Relaxed point defects in Mg2C3 (Pnnm)

Each is one defect in a periodic cell, named by the atoms that it adds and removes. Nearby atoms may have rearranged, and its site needn't be the most stable one. Unless it was free, the lattice is the bulk crystal's, which may come from another functional.

One interstitial Li atom (C108LiMg72, charge +1), relaxed in r2SCAN:
181
Lattice="5.2641 6.4013 11.1525 -5.2641 -6.4013 11.1525 5.2641 -12.8026 3.7175" pbc="T T T"
C 1.539 -3.95 1.854
Mg 0.568 -1.878 1.865
Mg 3.175 -7.693 3.716
Mg 2.051 -5.043 3.716
C 1.099 -0.751 3.711
C -0.001 -0.019 3.751
C 3.776 -8.874 5.527
C 2.662 -9.605 5.565
Mg -0.567 -4.54 5.58
C 1.543 -3.951 5.576
C -2.628 -3.204 5.583
C 2.635 -3.2 5.575
C -1.532 -2.46 5.574
C 3.726 -2.448 5.575
Mg 0.576 -1.868 5.577
Mg 4.672 -11.01 5.727
Mg 3.188 -14.162 7.438
Mg 3.195 -7.745 7.421
C 1.093 -7.151 7.427
C 0 -6.401 7.435
C -1.092 -5.651 7.443
C 4.165 -5.652 7.43
Mg 2.054 -5.056 7.441
Mg 3.204 -1.337 7.434
C 1.089 -0.754 7.434
C 0.003 0.006 7.444
C 4.172 0.751 7.435
Mg 2.062 1.34 7.434
C 4.154 -12.093 7.512
Mg 2.046 -11.487 7.468
C 5.265 -6.383 7.469
Mg -0.576 -10.934 9.292
Mg 4.697 -10.936 9.324
C 6.806 -10.352 9.28
C 1.532 -10.342 9.295
C 2.628 -9.598 9.287
C -1.543 -8.851 9.293
C 3.723 -8.851 9.28
Mg 0.567 -8.262 9.289
Mg 5.833 -8.269 9.322
Mg -0.564 -4.543 9.296
Mg 4.688 -4.53 9.293
C 1.532 -3.946 9.3
C 2.626 -3.196 9.298
C -1.568 -2.458 9.277
C 3.718 -2.448 9.296
Mg 0.563 -1.862 9.288
Mg 5.831 -1.856 9.292
Mg 4.69 1.86 9.294
C 3.723 3.959 9.3
Mg 3.219 -14.117 11.119
C 1.11 -13.512 11.075
C 0.001 -12.783 11.118
Mg 2.076 -11.442 11.149
Mg 8.453 -7.762 11.147
Mg 7.309 -5.086 11.119
C -1.099 -12.052 11.158
C 4.18 -12.04 11.172
Mg -2.051 -7.759 11.154
Mg 3.209 -7.742 11.152
C -4.186 -7.164 11.151
C 1.096 -7.156 11.152
C 6.347 -7.162 11.17
C 0.006 -6.408 11.152
C 5.26 -6.405 11.16
C -1.089 -5.658 11.153
C 4.174 -5.645 11.15
Mg -3.174 -5.11 11.154
Mg 2.064 -5.06 11.154
Mg 3.194 -1.342 11.155
C 1.076 -0.757 11.152
C 6.359 -0.757 11.159
C 5.266 -0.009 11.157
C 4.173 0.741 11.153
Mg 2.062 1.329 11.152
Mg 0.592 -14.594 12.861
C 2.602 -15.999 13.022
Mg -0.568 -10.924 13.005
Mg 4.693 -10.941 13.028
C 1.541 -10.359 13.018
C 6.806 -10.352 13.019
C -2.632 -9.602 13.011
C 2.633 -9.606 13.021
C 7.896 -9.598 13.021
C -1.539 -8.853 13.015
C 3.723 -8.853 13.019
Mg 0.575 -8.266 13.017
Mg 5.837 -8.263 13.029
Mg -0.563 -4.545 13.009
Mg 4.701 -4.539 13.006
C 1.536 -3.945 13.011
C 6.831 -3.942 12.994
C 2.632 -3.201 13.011
C 7.926 -3.204 13.021
C -1.567 -2.458 13.027
C 3.728 -2.456 13.011
Mg 0.564 -1.861 13.016
Mg 5.828 -1.856 13.012
Mg 4.689 1.865 13.005
C 3.723 3.959 13.003
C 1.488 -16.73 13.061
C 0.025 -19.169 14.869
Li 0.001 -16.006 14.869
Mg 3.173 -14.159 14.87
C 1.018 -13.666 14.87
C -0.025 -12.836 14.87
C 5.241 -12.818 14.87
C 4.141 -12.078 14.87
C -1.078 -12.04 14.871
Mg 2.034 -11.488 14.871
Mg -2.052 -7.736 14.872
Mg 3.202 -7.73 14.87
Mg 8.495 -7.715 14.868
C 1.091 -7.141 14.869
C 6.388 -7.125 14.87
C -0.001 -6.392 14.864
C 5.287 -6.385 14.87
C -1.095 -5.644 14.862
C 4.189 -5.644 14.87
C 9.512 -5.536 14.87
Mg -3.196 -5.057 14.857
Mg 2.07 -5.059 14.867
Mg 7.356 -5.044 14.87
Mg 3.201 -1.341 14.868
C 1.091 -0.756 14.871
C 6.353 -0.743 14.869
C 0.005 0.004 14.861
C 5.259 0.007 14.87
C 4.169 0.755 14.87
Mg 2.056 1.341 14.87
C 1.488 -16.729 16.68
C 2.603 -15.999 16.718
Mg -0.569 -10.922 16.736
Mg 4.692 -10.94 16.711
C 1.542 -10.359 16.721
C 6.806 -10.351 16.721
C 2.633 -9.605 16.718
C 7.896 -9.597 16.719
C 3.723 -8.851 16.72
Mg 0.574 -8.262 16.728
Mg 5.836 -8.263 16.711
Mg -0.566 -4.545 16.73
Mg 4.701 -4.539 16.734
C 1.546 -3.954 16.726
C 6.832 -3.943 16.745
C -2.627 -3.205 16.721
C 2.639 -3.205 16.725
C -1.531 -2.461 16.727
C 3.732 -2.455 16.723
Mg 0.577 -1.871 16.729
Mg 5.828 -1.858 16.726
Mg 0.592 -14.595 16.878
Mg 3.219 -14.118 18.619
C 4.182 -12.041 18.569
Mg 2.076 -11.441 18.591
Mg 3.203 -7.741 18.588
C 1.093 -7.152 18.587
C 6.349 -7.163 18.568
C 0 -6.401 18.587
C 5.261 -6.406 18.578
C 4.176 -5.647 18.589
Mg 2.061 -5.065 18.588
Mg 3.211 -1.344 18.582
C 1.1 -0.749 18.592
C -0.001 -0.018 18.553
Mg 2.069 1.345 18.601
C 1.111 -13.512 18.663
Mg 4.696 -10.935 20.417
C 1.532 -10.341 20.446
Mg 5.832 -8.268 20.416
C 1.538 -3.953 20.447
C 2.629 -3.201 20.447
Mg 0.569 -1.88 20.439
C 6.806 -10.353 20.46
C 2.628 -9.598 20.454
C 3.723 -8.851 20.459
C 4.154 -12.093 22.228
Mg 3.196 -7.746 22.317
Mg 2.052 -5.067 22.302
Mg 4.672 -11.01 24.013
C 3.776 -8.875 24.212
